Relaxed crystal structures

Sn2Se3 (P-3m1), relaxed in optB86b-vdW:
{"group": "P-3m1", "cell": {"a": 4.017, "c": 9.391}, "sites": [["Sn", "2d", "1/3", "2/3", 0.1949], ["Se", "1a", 0, 0, 0], ["Se", "2d", "1/3", "2/3", 0.6441]]}

Sn2S3 (P-3m1), relaxed in optB86b-vdW:
{"group": "P-3m1", "cell": {"a": 3.879, "c": 8.956}, "sites": [["Sn", "2d", "1/3", "2/3", 0.1915], ["S", "1a", 0, 0, 0], ["S", "2d", "1/3", "2/3", 0.6553]]}

Sn2Te3 (P-3m1), relaxed in optB86b-vdW:
{"group": "P-3m1", "cell": {"a": 4.258, "c": 10.112}, "sites": [["Sn", "2d", "1/3", "2/3", 0.1955], ["Te", "1a", 0, 0, 0], ["Te", "2d", "1/3", "2/3", 0.6361]]}

Pb2Se3 (P-3m1), relaxed in optB86b-vdW:
{"group": "P-3m1", "cell": {"a": 4.159, "c": 9.314}, "sites": [["Pb", "2d", "1/3", "2/3", 0.2064], ["Se", "1a", 0, 0, 0], ["Se", "2d", "1/3", "2/3", 0.6204]]}

Pb2Se3 (C2/m), relaxed in optB86b-vdW:
{"group": "C2/m", "cell": {"a": 6.936, "b": 5.24, "c": 8.335, "beta": 106.16}, "sites": [["Pb", "4i", 0.7069, 0, 0.2095], ["Se", "2a", 0, 0, 0], ["Se", "4i", 0.3577, 0, 0.3753]]}

Ge2Se3 (P-3m1), relaxed in optB86b-vdW:
{"group": "P-3m1", "cell": {"a": 3.749, "c": 9.115}, "sites": [["Ge", "2d", "1/3", "2/3", 0.1908], ["Se", "1a", 0, 0, 0], ["Se", "2d", "1/3", "2/3", 0.652]]}

Ge2Te3 (P-3m1), relaxed in optB86b-vdW:
{"group": "P-3m1", "cell": {"a": 4.029, "c": 9.744}, "sites": [["Ge", "2d", "1/3", "2/3", 0.192], ["Te", "1a", 0, 0, 0], ["Te", "2d", "1/3", "2/3", 0.6435]]}
